Relaxed structures: Fm-3m Cu(110) on Fd-3m La2Zr2O7(110)

9 cells of Cu(110) on 1 of La2Zr2O7(110), with [1-1-4] along [1-10]; the film is strained by +0.7% and +0.7% in the plane and −0.3% along its normal. The learned potential PET-MAD placed the film on the substrate, for up to three pairs of terminations. DFT then relaxed up to 6 Å on each side of the interface, with the rest of the substrate held and the rest of the film rigid, and the same atoms of each slab alone.

The strained slab of Fm-3m Cu(110) alone (Cu90), relaxed in r2SCAN+rVV10:
90
Lattice="7.6252 0 0 0 10.7837 0 0 0 24" pbc="T T F"
Cu 6.449 0.871 6.444
Cu 3.06 2.069 6.444
Cu 7.296 3.267 6.444
Cu 3.907 4.465 6.444
Cu 0.518 5.664 6.444
Cu 4.754 6.862 6.444
Cu 1.365 8.06 6.444
Cu 5.601 9.258 6.444
Cu 2.212 10.456 6.444
Cu 4.331 0.272 7.566
Cu 0.942 1.47 7.566
Cu 5.178 2.668 7.566
Cu 1.789 3.866 7.566
Cu 6.025 5.065 7.566
Cu 2.636 6.263 7.566
Cu 6.872 7.461 7.566
Cu 3.483 8.659 7.566
Cu 0.094 9.857 7.566
Cu 6.449 0.871 8.869
Cu 3.06 2.069 8.869
Cu 7.296 3.267 8.869
Cu 3.907 4.466 8.869
Cu 0.518 5.664 8.869
Cu 4.754 6.862 8.869
Cu 1.365 8.06 8.869
Cu 5.601 9.258 8.869
Cu 2.212 10.457 8.869
Cu 4.331 0.272 10.106
Cu 0.942 1.47 10.106
Cu 5.178 2.668 10.106
Cu 1.789 3.866 10.106
Cu 6.025 5.064 10.106
Cu 2.636 6.263 10.106
Cu 6.872 7.461 10.106
Cu 3.483 8.659 10.106
Cu 0.094 9.857 10.106
Cu 6.449 0.871 11.363
Cu 3.06 2.069 11.363
Cu 7.296 3.267 11.363
Cu 3.907 4.465 11.363
Cu 0.518 5.663 11.363
Cu 4.754 6.861 11.363
Cu 1.365 8.059 11.363
Cu 5.601 9.258 11.363
Cu 2.212 10.456 11.363
Cu 4.33 0.271 12.62
Cu 0.941 1.469 12.62
Cu 5.178 2.667 12.62
Cu 1.789 3.866 12.62
Cu 6.025 5.064 12.62
Cu 2.636 6.262 12.62
Cu 6.872 7.46 12.62
Cu 3.483 8.659 12.62
Cu 0.094 9.857 12.62
Cu 6.449 0.871 13.851
Cu 3.06 2.069 13.851
Cu 7.296 3.267 13.851
Cu 3.907 4.465 13.851
Cu 0.518 5.664 13.851
Cu 4.754 6.862 13.851
Cu 1.365 8.06 13.851
Cu 5.602 9.258 13.851
Cu 2.213 10.456 13.851
Cu 4.331 0.274 15.079
Cu 0.942 1.472 15.079
Cu 5.179 2.671 15.079
Cu 1.79 3.869 15.079
Cu 6.026 5.067 15.079
Cu 2.637 6.265 15.079
Cu 6.873 7.463 15.079
Cu 3.484 8.662 15.079
Cu 0.095 9.86 15.079
Cu 6.448 0.87 16.375
Cu 3.059 2.069 16.375
Cu 7.295 3.267 16.375
Cu 3.906 4.465 16.375
Cu 0.517 5.663 16.375
Cu 4.754 6.861 16.375
Cu 1.365 8.059 16.375
Cu 5.601 9.258 16.375
Cu 2.212 10.456 16.375
Cu 4.329 0.27 17.497
Cu 0.94 1.468 17.497
Cu 5.176 2.667 17.497
Cu 1.787 3.865 17.497
Cu 6.024 5.063 17.497
Cu 2.635 6.261 17.497
Cu 6.871 7.459 17.497
Cu 3.482 8.657 17.497
Cu 0.093 9.856 17.497
